Relaxed structures: P63/mmc RhTe(10-11) on P63mc AlN(10-10)

4 cells of RhTe(10-11) on 7 of AlN(10-10), with [1-210] along [2-423]; the film is strained by +4.7% and −3.5% in the plane and −0.6% along its normal. The learned potential PET-MAD placed the film on the substrate, for up to three pairs of terminations. DFT then relaxed up to 6 Å on each side of the interface, with the rest of the substrate held and the rest of the film rigid, and the same atoms of each slab alone.

The interface (98 Al, 98 N, 32 Rh and 32 Te atoms), relaxed in r2SCAN+rVV10:
260
Lattice="-6.2031 4.9718 0 -9.3047 -9.9436 0 0 0 43.2" pbc="T T F"
N -12.408 -6.856 7.231
N -9.306 -6.856 7.231
N -12.408 -1.884 7.231
N -9.306 -1.884 7.231
N -6.205 -1.884 7.231
N -3.103 -1.884 7.231
N -6.205 3.088 7.231
Al -12.409 -5.106 7.427
Al -9.308 -5.106 7.427
Al -6.206 -5.106 7.427
Al -9.308 -0.134 7.427
Al -6.206 -0.134 7.427
Al -3.104 -0.134 7.427
Al -6.206 4.838 7.427
Al -10.856 -7.439 7.997
Al -7.755 -7.439 7.997
Al -10.856 -2.468 7.997
Al -7.755 -2.468 7.997
Al -4.653 -2.468 7.997
Al -7.755 2.504 7.997
Al -4.653 2.504 7.997
N -13.96 -4.367 8.06
N -10.858 -4.367 8.06
N -7.757 -4.367 8.06
N -4.655 -4.367 8.06
N -7.757 0.605 8.06
N -4.655 0.605 8.06
N -1.553 0.605 8.06
N -10.857 -6.879 9.87
N -7.755 -6.879 9.87
Al -13.958 -4.994 9.906
Al -10.857 -4.994 9.906
Al -7.755 -4.994 9.906
N -10.857 -1.907 9.87
N -7.755 -1.907 9.87
N -4.654 -1.907 9.87
Al -10.857 -0.023 9.906
Al -7.755 -0.023 9.906
Al -4.654 -0.023 9.906
Al -1.552 -0.023 9.906
N -7.755 3.065 9.87
N -4.654 3.065 9.87
N -9.306 -9.357 10.757
Al -12.407 -7.454 10.753
Al -9.306 -7.454 10.753
N -12.408 -4.386 10.757
N -9.306 -4.386 10.757
N -6.205 -4.386 10.757
Al -12.407 -2.482 10.753
Al -9.306 -2.482 10.753
Al -6.204 -2.482 10.753
Al -3.103 -2.482 10.753
N -9.306 0.586 10.757
N -6.205 0.586 10.757
N -3.103 0.586 10.757
Al -6.204 2.489 10.753
N -12.406 -6.878 12.551
N -9.305 -6.878 12.551
Al -12.406 -4.98 12.551
Al -9.305 -4.98 12.551
Al -6.203 -4.98 12.551
N -12.406 -1.906 12.551
N -9.305 -1.906 12.551
N -6.203 -1.906 12.551
N -3.102 -1.906 12.551
Al -9.305 -0.008 12.551
Al -6.203 -0.008 12.551
Al -3.102 -0.008 12.551
N -6.203 3.066 12.551
Al -6.203 4.963 12.551
Al -10.856 -7.466 13.447
Al -7.754 -7.466 13.447
N -13.957 -4.392 13.447
N -10.856 -4.392 13.447
N -7.754 -4.392 13.447
N -4.652 -4.392 13.447
Al -10.856 -2.494 13.447
Al -7.754 -2.494 13.447
Al -4.652 -2.494 13.447
N -7.754 0.58 13.447
N -4.652 0.58 13.447
N -1.551 0.58 13.447
Al -7.754 2.477 13.447
Al -4.652 2.477 13.447
N -10.856 -6.878 15.237
N -7.754 -6.878 15.237
Al -13.957 -4.98 15.237
Al -10.855 -4.98 15.237
Al -7.754 -4.98 15.237
N -10.856 -1.906 15.237
N -7.754 -1.906 15.237
N -4.652 -1.906 15.237
Al -10.856 -0.008 15.237
Al -7.754 -0.008 15.237
Al -4.652 -0.008 15.237
Al -1.551 -0.008 15.237
N -7.754 3.066 15.237
N -4.652 3.066 15.237
N -9.305 -9.364 16.133
Al -9.305 -7.466 16.133
N -12.406 -4.392 16.133
N -9.305 -4.392 16.133
N -6.203 -4.392 16.133
Al -12.406 -2.494 16.133
Al -9.305 -2.494 16.133
Al -6.203 -2.494 16.133
Al -3.102 -2.494 16.133
N -9.305 0.58 16.133
N -6.203 0.58 16.133
N -3.102 0.58 16.133
Al -6.203 2.477 16.133
Al -3.102 2.477 16.133
N -12.406 -6.878 17.923
N -9.305 -6.878 17.923
Al -12.406 -4.98 17.923
Al -9.305 -4.98 17.923
Al -6.203 -4.98 17.923
N -12.406 -1.906 17.923
N -9.305 -1.906 17.923
N -6.203 -1.906 17.923
N -3.102 -1.906 17.923
Al -9.305 -0.008 17.923
Al -6.203 -0.008 17.923
Al -3.102 -0.008 17.923
N -6.203 3.066 17.923
Al -6.203 4.963 17.923
Al -10.856 -7.466 18.819
Al -7.754 -7.466 18.819
N -13.957 -4.392 18.819
N -10.856 -4.392 18.819
N -7.754 -4.392 18.819
N -4.652 -4.392 18.819
Al -10.856 -2.494 18.819
Al -7.754 -2.494 18.819
Al -4.652 -2.494 18.819
N -7.754 0.58 18.819
N -4.652 0.58 18.819
N -1.551 0.58 18.819
Al -7.754 2.477 18.819
Al -4.652 2.477 18.819
N -10.847 -6.876 20.621
N -7.745 -6.87 20.612
Al -13.933 -4.976 20.61
Al -10.845 -4.972 20.622
Al -7.756 -4.969 20.636
N -10.869 -1.906 20.616
N -7.774 -1.904 20.604
N -4.654 -1.905 20.601
Al -10.862 -0.011 20.621
Al -7.764 -0.006 20.615
Al -4.66 -0.006 20.608
Al -1.537 0.002 20.613
N -7.738 3.073 20.606
N -4.64 3.072 20.609
N -9.27 -9.37 21.486
Al -9.282 -7.472 21.503
N -12.392 -4.393 21.531
N -9.314 -4.377 21.526
N -6.191 -4.389 21.527
Al -12.414 -2.483 21.533
Al -9.324 -2.482 21.513
Al -6.218 -2.503 21.463
Al -3.091 -2.507 21.463
N -9.314 0.578 21.518
N -6.214 0.593 21.489
N -3.109 0.587 21.464
Al -6.188 2.475 21.491
Al -3.1 2.466 21.492
N -6.27 -1.853 23.212
N -3.061 -1.891 23.225
N -12.415 -6.92 23.343
N -9.292 -6.863 23.293
Al -12.356 -5.013 23.334
N -12.413 -1.847 23.337
N -9.36 -1.824 23.323
Al -6.254 0.019 23.303
Al -3.055 -0.027 23.262
N -6.124 3.042 23.32
Al -6.164 4.936 23.292
Al -9.309 -4.968 23.364
Al -6.228 -4.916 23.384
Al -9.317 0.078 23.367
Al -10.823 -7.636 24.031
Al -4.672 -2.27 24.028
N -1.512 0.511 24.018
N -13.913 -4.345 24.113
N -7.778 -4.299 24.126
Al -10.879 -2.535 24.135
Al -7.788 -2.493 24.072
N -4.643 0.407 24.122
Al -4.633 2.27 24.134
Al -7.733 2.519 24.104
N -10.86 -4.374 24.218
N -4.661 -4.18 24.198
N -7.761 0.694 24.156
Al -7.761 -7.414 24.252
Te -13.724 -4.758 26.265
Rh -4.676 -0.882 26.251
Te -4.407 -3.633 26.363
Te -7.407 -1.244 26.435
Rh -7.779 1.387 26.423
Rh -11 -4.636 26.52
Te -10.522 -7.231 26.563
Rh -7.835 -7.166 26.756
Te -8.273 -4.631 26.81
Te -11.374 -2.031 26.753
Te -2.015 -0.91 26.757
Te -5.074 1.663 26.811
Rh -6.494 -2.994 28.128
Rh -9.491 -0.479 28.075
Rh -9.625 -9.136 28.159
Rh -12.55 -6.611 28.236
Te -10.894 -4.791 29.187
Te -4.75 -1.158 29.174
Te -7.849 1.344 29.184
Te -7.919 -7.417 29.433
Rh -2.06 -1.067 29.405
Rh -8.233 -4.804 29.465
Rh -11.287 -2.231 29.546
Rh -5.151 1.509 29.478
Te -5.258 -4.61 29.794
Te -8.409 -2.152 29.804
Te -2.273 1.549 29.846
Te -5.279 4.112 29.772
Rh -9.903 -6.582 31.004
Rh -3.621 -2.839 31.038
Rh -6.754 -0.365 31.005
Rh -12.916 -4.072 31.08
Te -8.09 -4.79 32.15
Te -11.192 -2.305 32.15
Te -1.887 -1.062 32.15
Te -4.989 1.424 32.15
Rh -5.305 -4.608 32.461
Rh -8.407 -2.122 32.461
Rh -2.204 1.607 32.461
Rh -5.305 4.093 32.461
Te -8.708 -8.224 32.773
Te -11.81 -5.738 32.773
Te -5.607 -2.009 32.773
Te -8.708 0.477 32.773
Rh -6.865 -6.46 33.736
Rh -9.967 -3.974 33.736
Rh -3.763 -0.245 33.736
Rh -6.865 2.241 33.736
Rh -7.186 -3.752 34.556
Rh -10.288 -1.266 34.556
Rh -0.983 -0.023 34.556
Rh -4.085 2.463 34.556
Rh -8.609 -7.92 35.317
Rh -11.71 -5.434 35.317
Rh -5.507 -1.705 35.317
Rh -8.609 0.781 35.317
Te -8.989 -5.383 35.766
Te -12.09 -2.898 35.766
Te -2.785 -1.655 35.766
Te -5.887 0.831 35.766
Te -11.251 -8.017 36.024
Te -14.353 -5.531 36.024
Te -5.048 -4.288 36.024
Te -8.15 -1.803 36.024

The strained slab of P63/mmc RhTe(10-11) alone (32 Rh and 32 Te atoms), relaxed in r2SCAN+rVV10:
64
Lattice="-6.2031 4.9718 0 -9.3047 -9.9436 0 0 0 23.04" pbc="T T F"
Te -10.371 -7.193 6.672
Te -13.474 -4.707 6.672
Te -4.167 -3.465 6.672
Te -7.269 -0.978 6.672
Te -8.121 -4.539 7.03
Te -11.223 -2.053 7.029
Te -1.917 -0.81 7.029
Te -5.019 1.676 7.031
Rh -7.692 -7.126 7.257
Rh -10.793 -4.64 7.256
Rh -4.59 -0.912 7.256
Rh -7.691 1.574 7.257
Rh -9.507 -9.049 8.418
Rh -12.608 -6.562 8.418
Rh -6.406 -2.833 8.418
Rh -9.508 -0.348 8.418
Te -7.873 -7.356 9.74
Te -10.973 -4.868 9.739
Rh -11.393 -2.262 9.749
Te -4.771 -1.14 9.739
Rh -2.088 -1.019 9.749
Te -7.873 1.346 9.739
Rh -8.287 -4.749 9.751
Rh -5.188 1.467 9.751
Te -5.291 -4.598 10.065
Te -8.391 -2.111 10.065
Te -2.188 1.617 10.065
Te -5.288 4.103 10.065
Rh -9.809 -6.521 11.435
Rh -12.91 -4.036 11.434
Rh -3.606 -2.792 11.435
Rh -6.708 -0.307 11.434
Te -8.062 -4.763 12.473
Te -11.164 -2.277 12.473
Te -1.859 -1.034 12.473
Te -4.961 1.452 12.473
Rh -5.277 -4.58 12.783
Rh -8.379 -2.094 12.783
Rh -2.176 1.635 12.783
Rh -5.277 4.121 12.783
Te -8.68 -8.196 13.095
Te -11.782 -5.71 13.095
Te -5.578 -1.981 13.095
Te -8.68 0.505 13.095
Rh -6.837 -6.432 14.059
Rh -9.938 -3.946 14.059
Rh -3.735 -0.217 14.059
Rh -6.837 2.269 14.059
Rh -7.158 -3.724 14.879
Rh -10.26 -1.238 14.879
Rh -0.955 0.005 14.879
Rh -4.057 2.491 14.879
Rh -8.581 -7.892 15.64
Rh -11.682 -5.406 15.64
Rh -5.479 -1.677 15.64
Rh -8.581 0.809 15.64
Te -8.96 -5.356 16.088
Te -12.062 -2.87 16.088
Te -2.757 -1.627 16.088
Te -5.859 0.859 16.088
Te -11.223 -7.989 16.347
Te -14.325 -5.504 16.347
Te -5.02 -4.261 16.347
Te -8.121 -1.775 16.347

The interface (98 Al, 98 N, 32 Rh and 32 Te atoms), relaxed in r2SCAN+rVV10:
260
Lattice="-6.2031 4.9718 0 -9.3047 -9.9436 0 0 0 43.2" pbc="T T F"
N -12.408 -6.856 7.19
N -9.306 -6.856 7.19
N -12.408 -1.884 7.19
N -9.306 -1.884 7.19
N -6.205 -1.884 7.19
N -3.103 -1.884 7.19
N -6.205 3.088 7.19
Al -12.409 -5.106 7.386
Al -9.308 -5.106 7.386
Al -6.206 -5.106 7.386
Al -9.308 -0.134 7.386
Al -6.206 -0.134 7.386
Al -3.104 -0.134 7.386
Al -6.206 4.838 7.386
Al -10.856 -7.439 7.956
Al -7.755 -7.439 7.956
N -13.96 -4.367 8.019
N -10.858 -4.367 8.019
N -7.757 -4.367 8.019
N -4.655 -4.367 8.019
Al -10.856 -2.468 7.956
Al -7.755 -2.468 7.956
Al -4.653 -2.468 7.956
N -7.757 0.605 8.019
N -4.655 0.605 8.019
N -1.553 0.605 8.019
Al -7.755 2.504 7.956
Al -4.653 2.504 7.956
N -10.857 -6.879 9.829
N -7.755 -6.879 9.829
N -10.857 -1.907 9.829
N -7.755 -1.907 9.829
N -4.654 -1.907 9.829
N -7.755 3.065 9.829
N -4.654 3.065 9.829
Al -13.958 -4.994 9.865
Al -10.857 -4.994 9.865
Al -7.755 -4.994 9.865
Al -10.857 -0.023 9.865
Al -7.755 -0.023 9.865
Al -4.654 -0.023 9.865
Al -1.552 -0.023 9.865
N -9.306 -9.357 10.715
Al -12.407 -7.454 10.711
Al -9.306 -7.454 10.711
N -12.408 -4.386 10.715
N -9.306 -4.386 10.715
N -6.205 -4.386 10.715
Al -12.407 -2.482 10.711
Al -9.306 -2.482 10.711
Al -6.204 -2.482 10.711
Al -3.103 -2.482 10.711
N -9.306 0.586 10.715
N -6.205 0.586 10.715
N -3.103 0.586 10.715
Al -6.204 2.489 10.711
N -12.406 -6.878 12.51
N -9.305 -6.878 12.51
Al -12.406 -4.98 12.51
Al -9.305 -4.98 12.51
Al -6.203 -4.98 12.51
N -12.406 -1.906 12.51
N -9.305 -1.906 12.51
N -6.203 -1.906 12.51
N -3.102 -1.906 12.51
Al -9.305 -0.008 12.51
Al -6.203 -0.008 12.51
Al -3.102 -0.008 12.51
N -6.203 3.066 12.51
Al -6.203 4.963 12.51
Al -10.856 -7.466 13.405
Al -7.754 -7.466 13.405
N -13.957 -4.392 13.405
N -10.856 -4.392 13.405
N -7.754 -4.392 13.405
N -4.652 -4.392 13.405
Al -10.856 -2.494 13.405
Al -7.754 -2.494 13.405
Al -4.652 -2.494 13.405
N -7.754 0.58 13.405
N -4.652 0.58 13.405
N -1.551 0.58 13.405
Al -7.754 2.477 13.405
Al -4.652 2.477 13.405
N -10.856 -6.878 15.196
N -7.754 -6.878 15.196
Al -13.957 -4.98 15.196
Al -10.855 -4.98 15.196
Al -7.754 -4.98 15.196
N -10.856 -1.906 15.196
N -7.754 -1.906 15.196
N -4.652 -1.906 15.196
Al -10.856 -0.008 15.196
Al -7.754 -0.008 15.196
Al -4.652 -0.008 15.196
Al -1.551 -0.008 15.196
N -7.754 3.066 15.196
N -4.652 3.066 15.196
N -9.305 -9.364 16.091
Al -9.305 -7.466 16.091
N -12.406 -4.392 16.091
N -9.305 -4.392 16.091
N -6.203 -4.392 16.091
Al -12.406 -2.494 16.091
Al -9.305 -2.494 16.091
Al -6.203 -2.494 16.091
Al -3.102 -2.494 16.091
N -9.305 0.58 16.091
N -6.203 0.58 16.091
N -3.102 0.58 16.091
Al -6.203 2.477 16.091
Al -3.102 2.477 16.091
N -12.406 -6.878 17.882
N -9.305 -6.878 17.882
Al -12.406 -4.98 17.882
Al -9.305 -4.98 17.882
Al -6.203 -4.98 17.882
N -12.406 -1.906 17.882
N -9.305 -1.906 17.882
N -6.203 -1.906 17.882
N -3.102 -1.906 17.882
Al -9.305 -0.008 17.882
Al -6.203 -0.008 17.882
Al -3.102 -0.008 17.882
N -6.203 3.066 17.882
Al -6.203 4.963 17.882
Al -10.856 -7.466 18.777
Al -7.754 -7.466 18.777
N -13.957 -4.392 18.777
N -10.856 -4.392 18.777
N -7.754 -4.392 18.777
N -4.652 -4.392 18.777
Al -10.856 -2.494 18.777
Al -7.754 -2.494 18.777
Al -4.652 -2.494 18.777
N -7.754 0.58 18.777
N -4.652 0.58 18.777
N -1.551 0.58 18.777
Al -7.754 2.477 18.777
Al -4.652 2.477 18.777
N -10.852 -6.884 20.583
N -7.736 -6.888 20.581
Al -13.945 -4.982 20.585
Al -10.848 -4.985 20.571
Al -7.745 -4.984 20.556
N -10.844 -1.909 20.566
N -7.752 -1.905 20.578
N -4.645 -1.906 20.561
Al -10.843 -0.014 20.566
Al -7.761 -0.006 20.56
Al -4.638 -0.005 20.562
Al -1.548 -0.007 20.587
N -7.745 3.067 20.57
N -4.641 3.069 20.572
Al -9.298 -7.492 21.444
N -9.287 -4.387 21.44
N -6.196 -4.39 21.434
Al -6.188 -2.5 21.449
Al -3.095 -2.504 21.447
N -6.203 0.588 21.394
N -9.296 -9.372 21.487
N -12.385 -4.415 21.485
Al -12.372 -2.522 21.465
Al -9.305 -2.488 21.477
N -9.307 0.569 21.485
N -3.101 0.587 21.476
Al -6.188 2.484 21.472
Al -3.11 2.473 21.488
Al -9.29 -4.975 23.222
Al -6.196 -4.985 23.207
N -3.097 -1.871 23.205
Al -6.23 0 23.155
N -12.417 -6.92 23.322
N -9.288 -6.882 23.257
Al -15.475 -4.984 23.32
Al -12.354 -5.022 23.32
N -12.325 -1.884 23.253
N -9.309 -1.889 23.299
N -6.194 -1.89 23.253
Al -9.276 0.008 23.317
Al -3.13 0.006 23.298
N -6.153 3.088 23.272
Al -7.694 -7.481 24.002
Al -7.737 -2.542 24.042
N -7.719 0.694 24.037
Al -10.846 -7.529 24.113
N -10.789 -4.446 24.129
N -7.735 -4.385 24.052
N -13.894 -4.34 24.077
N -4.683 -4.293 24.062
N -4.737 0.538 24.07
Al -7.748 2.544 24.108
Al -4.6 -2.382 24.155
N -1.554 0.557 24.16
Al -4.676 2.385 24.233
Al -10.83 -2.571 24.273
Rh -6.339 0.572 25.726
Rh -9.867 -5.712 25.811
Rh -1.808 -0.699 25.928
Te -5.152 -4.532 26.13
Rh -13.183 -3.546 26.109
Rh -7.629 -4.029 26.205
Rh -3.904 -2.493 26.666
Rh -10.595 -1.854 26.725
Te -8.02 -1.438 26.674
Te -14.936 -5.225 26.777
Te -11.359 -7.56 26.923
Rh -4.669 2.413 26.912
Te -7.944 -6.514 27.286
Te -4.531 -0.196 27.297
Te -7.674 2.031 27.29
Te -11.048 -4.214 27.397
Rh -6.357 -2.388 28.444
Rh -9.364 0.235 28.475
Rh -9.561 -8.622 28.682
Rh -12.497 -5.961 28.703
Te -11.168 -1.511 29.591
Te -8.022 -3.98 29.655
Te -4.975 2.226 29.715
Te -1.926 -0.33 29.762
Rh -7.828 -6.585 29.932
Rh -4.754 -0.414 29.927
Rh -7.737 2.035 29.935
Rh -10.681 -4.163 29.954
Te -4.382 -3.068 30.171
Te -7.465 -0.585 30.183
Te -10.536 -6.746 30.317
Te -13.715 -4.235 30.281
Rh -6.117 -4.82 31.404
Rh -9.219 -2.334 31.404
Rh -3.015 1.395 31.404
Rh -6.117 3.881 31.404
Te -7.818 -6.606 32.677
Te -10.92 -4.12 32.677
Te -4.717 -0.391 32.677
Te -7.818 2.095 32.677
Rh -10.667 -6.77 32.967
Rh -13.769 -4.284 32.967
Te -7.271 -3.158 33.041
Rh -4.464 -3.041 32.967
Te -10.372 -0.672 33.041
Rh -7.566 -0.555 32.967
Te -1.067 0.57 33.041
Te -4.169 3.056 33.041
Rh -8.899 -4.832 34.364
Rh -12.001 -2.347 34.364
Rh -2.696 -1.104 34.364
Rh -5.798 1.382 34.364
Rh -10.204 -9.102 35.543
Rh -13.306 -6.616 35.543
Rh -7.103 -2.887 35.543
Rh -10.204 -0.402 35.543
Te -10.647 -6.532 35.656
Te -13.749 -4.046 35.656
Te -4.444 -2.803 35.656
Te -7.546 -0.317 35.656
Te -6.721 -5.461 36.087
Te -9.823 -2.975 36.087
Te -3.62 0.754 36.087
Te -6.721 3.239 36.087

The strained slab of P63/mmc RhTe(10-11) alone (32 Rh and 32 Te atoms), relaxed in r2SCAN+rVV10:
64
Lattice="-6.2031 4.9718 0 -9.3047 -9.9436 0 0 0 23.04" pbc="T T F"
Te -7.255 -6.399 6.654
Te -10.356 -3.913 6.654
Te -4.153 -0.183 6.654
Te -7.255 2.303 6.654
Te -11.204 -7.447 6.963
Te -14.306 -4.961 6.963
Te -5.001 -3.718 6.964
Te -8.102 -1.232 6.964
Rh -7.736 -3.756 7.341
Rh -10.838 -1.27 7.342
Rh -1.534 -0.026 7.341
Rh -4.635 2.46 7.341
Rh -9.375 -5.847 8.168
Rh -12.476 -3.362 8.168
Rh -3.172 -2.118 8.168
Rh -6.273 0.368 8.169
Rh -9.075 -8.63 9.05
Rh -12.176 -6.144 9.05
Rh -5.974 -2.415 9.05
Rh -9.075 0.071 9.05
Te -7.873 -4.127 9.879
Te -10.974 -1.641 9.879
Te -1.67 -0.398 9.879
Te -4.771 2.088 9.879
Rh -7.571 -6.731 10.346
Rh -10.673 -4.246 10.346
Rh -4.47 -0.516 10.346
Rh -7.572 1.97 10.346
Te -10.255 -6.861 10.587
Te -13.357 -4.375 10.587
Te -4.052 -3.132 10.587
Te -7.154 -0.646 10.587
Rh -5.851 -4.944 11.69
Rh -8.953 -2.458 11.69
Rh -2.75 1.271 11.69
Rh -5.851 3.757 11.69
Te -7.553 -6.73 12.963
Te -10.654 -4.244 12.963
Te -4.451 -0.515 12.963
Te -7.553 1.971 12.963
Rh -10.402 -6.894 13.253
Rh -13.503 -4.408 13.253
Te -7.005 -3.282 13.328
Rh -4.199 -3.165 13.253
Te -10.107 -0.796 13.328
Rh -7.3 -0.679 13.253
Te -0.802 0.446 13.328
Te -3.903 2.932 13.328
Rh -8.634 -4.956 14.65
Rh -11.735 -2.471 14.65
Rh -2.43 -1.228 14.65
Rh -5.532 1.258 14.65
Rh -9.939 -9.226 15.829
Rh -13.04 -6.74 15.829
Rh -6.837 -3.011 15.829
Rh -9.939 -0.526 15.829
Te -10.382 -6.656 15.942
Te -13.483 -4.17 15.942
Te -4.178 -2.927 15.942
Te -7.28 -0.441 15.942
Te -6.456 -5.585 16.373
Te -9.557 -3.099 16.373
Te -3.354 0.63 16.373
Te -6.456 3.115 16.373
